Relaxed structures: Pbca HfO2(001) on I-42m Zr3GeO8(001)

1 cell of HfO2(001) on 2 of Zr3GeO8(001), with [100] along [100]; the film is strained by +0.5% and −0.6% in the plane and +0.1% along its normal. The learned potential PET-MAD placed the film on the substrate, for up to three pairs of terminations. DFT then relaxed up to 6 Å on each side of the interface, with the rest of the substrate held and the rest of the film rigid, and the same atoms of each slab alone.

The interface (8 Ge, 28 Hf, 120 O and 24 Zr atoms), relaxed in r2SCAN+rVV10:
180
Lattice="5.0088 0 0 0 10.0177 0 0 0 51.84" pbc="T T F"
O 1.334 1.342 6.627
O 3.663 3.671 6.626
O 1.334 6.351 6.627
O 3.663 8.68 6.626
Ge 2.499 2.505 7.332
Ge 2.499 7.514 7.332
Zr 5.003 0.002 7.562
Zr 5.003 5.011 7.562
O 3.58 1.425 8.293
O 1.418 3.585 8.295
O 3.58 6.434 8.293
O 1.418 8.594 8.295
O 0.961 0.966 9.229
O 4.038 4.044 9.228
O 0.961 5.975 9.229
O 4.038 9.053 9.228
Zr 2.501 0.003 10.119
Zr 5.007 2.507 10.118
Zr 2.501 5.012 10.119
Zr 5.007 7.516 10.118
O 3.478 1.532 11.049
O 1.53 3.48 11.047
O 3.478 6.541 11.049
O 1.53 8.489 11.047
O 1.069 1.069 11.811
O 3.94 3.94 11.811
O 1.069 6.078 11.811
O 3.94 8.949 11.811
Ge 0 0 12.748
Zr 2.504 2.504 12.748
Ge 0 5.009 12.748
Zr 2.504 7.513 12.748
O 3.94 1.069 13.685
O 1.069 3.94 13.685
O 3.94 6.078 13.685
O 1.069 8.949 13.685
O 1.519 1.519 14.41
O 3.49 3.49 14.41
O 1.519 6.528 14.41
O 3.49 8.499 14.41
Zr 2.504 0 15.361
Zr 0 2.504 15.361
Zr 2.504 5.009 15.361
Zr 0 7.513 15.361
O 4.023 0.986 16.313
O 0.986 4.023 16.313
O 4.023 5.994 16.313
O 0.986 9.032 16.313
O 1.435 1.435 17.038
O 3.573 3.573 17.038
O 1.435 6.444 17.038
O 3.573 8.582 17.038
Zr 0 0 17.975
Ge 2.504 2.504 17.975
Zr 0 5.009 17.975
Ge 2.504 7.513 17.975
O 3.573 1.435 18.912
O 1.435 3.573 18.912
O 3.573 6.444 18.912
O 1.435 8.582 18.912
O 0.986 0.986 19.637
O 4.023 4.023 19.637
O 0.986 5.994 19.637
O 4.023 9.032 19.637
Zr 2.504 0 20.589
Zr 0 2.504 20.589
Zr 2.504 5.009 20.589
Zr 0 7.513 20.589
O 1.524 3.47 21.5
O 1.528 8.48 21.507
O 3.504 1.525 21.571
O 3.504 6.535 21.572
O 1.071 1.046 22.236
O 1.07 6.061 22.242
O 3.875 4.005 22.297
O 3.888 9.008 22.298
Ge 0.015 0.01 23.207
Zr 2.499 2.517 23.199
Ge 5.003 5.037 23.204
Zr 2.513 7.527 23.209
O 0.939 3.768 23.991
O 0.961 8.776 24.017
O 4.04 1.075 24.256
O 4.018 6.09 24.257
O 1.57 1.4 24.73
O 1.553 6.418 24.744
O 3.324 3.468 25.02
O 3.412 8.505 25.006
Zr 0.157 2.554 25.666
Zr 0.16 7.557 25.714
Zr 2.677 0.16 25.942
Zr 2.608 5.149 25.953
O 0.486 4.366 26.428
O 0.884 9.287 26.543
O 3.936 1.527 27.023
O 3.932 6.434 27.065
O 1.423 6.683 27.247
O 1.436 1.645 27.291
O 3.432 9.175 27.734
O 2.505 4.317 27.86
Hf 0.233 0.211 28.298
Hf 0.311 5.208 28.307
Hf 2.732 7.5 28.62
Hf 2.788 2.498 28.652
O 4.793 3.39 29.058
O 0.897 8.495 29.154
O 4.01 6.149 29.671
O 1.524 1.1 29.752
O 4.02 1.12 29.807
O 1.494 6.1 29.85
O 2.212 3.436 30.437
O 3.376 8.46 30.425
Hf 0.305 2.502 30.894
Hf 0.242 7.529 30.894
Hf 2.745 0.184 31.258
Hf 2.802 5.203 31.264
O 4.696 4.271 31.706
O 0.869 9.269 31.745
O 4.016 1.581 32.313
O 1.536 6.595 32.328
O 4.038 6.586 32.439
O 1.51 1.588 32.451
O 2.176 4.258 33.039
O 3.376 9.27 33.041
Hf 0.246 0.199 33.508
Hf 0.298 5.206 33.509
Hf 2.805 2.51 33.873
Hf 2.749 7.519 33.873
O 4.682 3.455 34.341
O 0.871 8.464 34.341
O 1.537 1.127 34.937
O 4.016 6.135 34.937
O 4.042 1.128 35.055
O 1.511 6.135 35.054
O 2.178 3.456 35.65
O 3.375 8.463 35.651
Hf 0.301 2.51 36.119
Hf 0.244 7.517 36.119
Hf 2.75 0.197 36.481
Hf 2.803 5.205 36.481
O 4.681 4.26 36.95
O 0.871 9.269 36.95
O 4.019 1.58 37.545
O 1.536 6.589 37.545
O 1.515 1.58 37.663
O 4.04 6.588 37.663
O 2.176 4.258 38.257
O 3.376 9.27 38.259
Hf 0.246 0.199 38.727
Hf 0.298 5.206 38.727
Hf 2.805 2.51 39.091
Hf 2.749 7.519 39.091
O 4.682 3.455 39.559
O 0.871 8.464 39.559
O 1.578 1.094 40.135
O 3.977 6.103 40.135
O 4.077 1.148 40.306
O 1.478 6.155 40.305
O 2.109 3.48 40.852
O 3.444 8.486 40.853
Hf 0.311 2.506 41.352
Hf 0.236 7.514 41.352
Hf 2.873 0.208 41.734
Hf 2.683 5.218 41.733
O 4.451 4.162 42.249
O 1.103 9.172 42.249
O 1.608 1.559 42.7
O 3.95 6.566 42.701
O 4.125 1.54 42.89
O 1.435 6.552 42.889
O 1.901 4.266 43.595
O 3.654 9.275 43.598
Hf 0.57 0.139 44.007
Hf 4.987 5.146 44.008
Hf 2.788 2.573 44.181
Hf 2.768 7.58 44.184
O 1.219 8.557 44.948
O 4.335 3.551 44.953
O 1.628 1.386 45.208
O 3.926 6.389 45.209

The strained slab of Pbca HfO2(001) alone (28 Hf and 56 O atoms), relaxed in r2SCAN+rVV10:
84
Lattice="5.0088 0 0 0 10.0177 0 0 0 32" pbc="T T F"
O 1.393 1.335 7.096
O 4.165 6.343 7.096
O 1.853 4.181 7.375
O 3.705 9.191 7.376
Hf 0.263 0.129 8.124
Hf 0.287 5.138 8.123
Hf 2.482 2.566 8.287
Hf 3.076 7.574 8.287
O 4.417 3.439 8.706
O 1.141 8.448 8.706
O 3.935 1.16 9.426
O 1.624 6.169 9.425
O 1.442 1.142 9.598
O 4.117 6.151 9.598
O 1.954 3.545 10.057
O 3.604 8.554 10.058
Hf 0.18 2.491 10.574
Hf 0.369 7.5 10.574
Hf 2.744 0.195 10.946
Hf 2.814 5.204 10.946
O 4.623 4.238 11.443
O 0.934 9.248 11.443
O 3.981 1.559 11.998
O 1.577 6.567 11.998
O 1.471 1.613 12.167
O 4.087 6.622 12.167
O 2.178 4.255 12.739
O 3.378 9.266 12.741
Hf 0.248 0.196 13.209
Hf 0.3 5.203 13.209
Hf 2.807 2.507 13.573
Hf 2.751 7.516 13.573
O 4.684 3.452 14.041
O 0.873 8.46 14.041
O 1.539 1.124 14.637
O 4.018 6.132 14.637
O 4.044 1.125 14.755
O 1.513 6.132 14.755
O 2.18 3.452 15.35
O 3.377 8.459 15.351
Hf 0.303 2.506 15.819
Hf 0.247 7.513 15.819
Hf 2.752 0.193 16.181
Hf 2.805 5.202 16.182
O 0.873 9.266 16.65
O 4.683 4.257 16.65
O 4.021 1.576 17.246
O 1.538 6.585 17.245
O 1.517 1.576 17.363
O 4.042 6.584 17.363
O 2.178 4.255 17.957
O 3.378 9.266 17.959
Hf 0.248 0.196 18.427
Hf 0.3 5.203 18.427
Hf 2.807 2.507 18.791
Hf 2.751 7.516 18.791
O 4.684 3.452 19.26
O 0.873 8.46 19.259
O 1.58 1.091 19.835
O 3.979 6.099 19.835
O 4.079 1.144 20.006
O 1.48 6.152 20.005
O 2.111 3.477 20.552
O 3.446 8.483 20.553
Hf 0.313 2.502 21.052
Hf 0.238 7.511 21.052
Hf 2.875 0.205 21.435
Hf 2.685 5.215 21.433
O 4.453 4.158 21.949
O 1.105 9.169 21.949
O 1.61 1.555 22.4
O 3.952 6.562 22.401
O 4.127 1.537 22.59
O 1.437 6.549 22.589
O 1.903 4.263 23.295
O 3.656 9.271 23.299
Hf 0.572 0.135 23.707
Hf 4.989 5.143 23.708
Hf 2.791 2.569 23.881
Hf 2.77 7.577 23.884
O 1.221 8.554 24.648
O 4.337 3.548 24.653
O 1.63 1.383 24.909
O 3.928 6.386 24.909

The interface (8 Ge, 28 Hf, 120 O and 24 Zr atoms), relaxed in r2SCAN+rVV10:
180
Lattice="5.0088 0 0 0 10.0177 0 0 0 51.84" pbc="T T F"
O 1.163 1.177 6.61
O 3.839 3.853 6.611
O 1.163 6.186 6.61
O 3.839 8.861 6.611
Zr 2.498 0.009 7.568
Zr 5.004 2.514 7.569
Zr 2.498 5.018 7.568
Zr 5.004 7.523 7.569
O 3.505 1.508 8.46
O 1.502 3.511 8.459
O 3.505 6.516 8.46
O 1.502 8.52 8.459
O 1.074 1.077 9.286
O 3.936 3.934 9.286
O 1.074 6.085 9.286
O 3.936 8.943 9.286
Ge 0 0 10.197
Zr 2.503 2.506 10.173
Ge 0 5.009 10.197
Zr 2.503 7.514 10.173
O 3.93 1.078 11.109
O 1.079 3.932 11.109
O 3.93 6.087 11.109
O 1.079 8.941 11.109
O 1.519 1.519 11.852
O 3.49 3.49 11.852
O 1.519 6.528 11.852
O 3.49 8.499 11.852
Zr 2.504 0 12.804
Zr 0 2.504 12.804
Zr 2.504 5.009 12.804
Zr 0 7.513 12.804
O 4.023 0.986 13.755
O 0.986 4.023 13.755
O 4.023 5.994 13.755
O 0.986 9.032 13.755
O 1.435 1.435 14.48
O 3.573 3.573 14.48
O 1.435 6.444 14.48
O 3.573 8.582 14.48
Zr 0 0 15.417
Ge 2.504 2.504 15.417
Zr 0 5.009 15.417
Ge 2.504 7.513 15.417
O 3.573 1.435 16.354
O 1.435 3.573 16.354
O 3.573 6.444 16.354
O 1.435 8.582 16.354
O 0.986 0.986 17.079
O 4.023 4.023 17.079
O 0.986 5.994 17.079
O 4.023 9.032 17.079
Zr 2.504 0 18.031
Zr 0 2.504 18.031
Zr 2.504 5.009 18.031
Zr 0 7.513 18.031
O 3.49 1.519 18.983
O 1.519 3.49 18.983
O 3.49 6.528 18.983
O 1.519 8.499 18.983
O 1.069 1.069 19.708
O 3.94 3.94 19.708
O 1.069 6.078 19.708
O 3.94 8.949 19.708
Ge 0 0 20.645
Zr 2.504 2.504 20.645
Ge 0 5.009 20.645
Zr 2.504 7.513 20.645
O 3.942 1.056 21.592
O 1.071 3.94 21.568
O 3.934 6.064 21.586
O 1.074 8.949 21.567
O 1.514 1.51 22.293
O 3.491 3.473 22.321
O 1.506 6.52 22.288
O 3.483 8.476 22.332
Zr 2.51 5.026 23.227
Zr 2.475 10.013 23.236
Zr 4.997 2.477 23.281
Zr 4.997 7.487 23.284
O 4 0.924 24.244
O 1.051 3.986 24.18
O 4.05 5.92 24.236
O 0.978 9.023 24.177
O 1.429 1.419 24.898
O 1.483 6.435 24.889
O 3.721 3.414 24.968
O 3.651 8.446 25
Ge 2.526 2.435 25.84
Zr 0.08 4.941 25.864
Ge 2.505 7.447 25.919
Zr 4.981 9.96 25.882
O 1.693 3.733 26.689
O 1.548 8.732 26.683
O 3.412 1.327 26.931
O 3.528 6.383 26.944
O 0.855 1.103 27.404
O 1.021 6.096 27.378
O 4.319 4.002 27.593
O 4.094 8.962 27.692
Hf 2.479 4.91 28.286
Hf 2.287 9.944 28.33
Hf 4.679 2.262 28.645
Hf 4.91 7.315 28.587
O 2.656 3.075 29.137
O 1.683 8.202 29.19
O 3.704 5.909 29.639
O 1.067 0.82 29.838
O 3.569 0.855 29.767
O 1.212 5.773 29.907
O 0.289 3.183 30.372
O 4.217 8.205 30.407
Hf 2.25 2.221 30.936
Hf 2.371 7.227 30.919
Hf 4.837 4.949 31.271
Hf 4.853 9.922 31.264
O 2.894 4.006 31.721
O 1.715 8.97 31.764
O 3.578 1.292 32.308
O 1.071 6.324 32.367
O 3.582 6.302 32.44
O 1.067 1.305 32.482
O 0.416 3.974 33.055
O 4.225 8.98 33.053
Hf 2.295 4.921 33.523
Hf 2.348 9.928 33.523
Hf 4.798 2.223 33.888
Hf 4.854 7.232 33.887
O 2.92 3.168 34.355
O 1.723 8.177 34.356
O 1.056 0.84 34.951
O 3.586 5.849 34.952
O 3.56 0.84 35.069
O 1.082 5.85 35.07
O 0.416 3.167 35.666
O 4.227 8.178 35.664
Hf 2.294 2.221 36.134
Hf 2.35 7.232 36.134
Hf 4.799 4.919 36.496
Hf 4.852 9.927 36.496
O 2.92 3.974 36.965
O 1.722 8.982 36.965
O 3.585 1.293 37.56
O 1.059 6.302 37.56
O 1.08 1.292 37.678
O 3.565 6.302 37.678
O 0.416 3.974 38.274
O 4.225 8.98 38.272
Hf 2.295 4.921 38.741
Hf 2.348 9.928 38.741
Hf 4.798 2.223 39.106
Hf 4.854 7.232 39.105
O 2.92 3.168 39.574
O 1.723 8.177 39.574
O 1.017 0.807 40.15
O 3.627 5.816 40.149
O 3.527 0.86 40.319
O 1.117 5.87 40.321
O 0.485 3.191 40.868
O 4.159 8.202 40.867
Hf 2.285 2.219 41.367
Hf 2.36 7.227 41.367
Hf 4.923 4.93 41.749
Hf 4.732 9.94 41.748
O 3.153 3.876 42.264
O 1.491 8.884 42.264
O 0.991 1.27 42.716
O 3.657 6.281 42.715
O 3.484 1.256 42.903
O 1.165 6.262 42.905
O 0.694 3.979 43.613
O 3.95 8.988 43.61
Hf 2.619 4.861 44.021
Hf 2.027 9.868 44.022
Hf 4.817 2.285 44.199
Hf 4.838 7.295 44.196
O 3.268 3.261 44.963
O 1.375 8.273 44.967
O 0.966 1.094 45.224
O 3.677 6.108 45.223
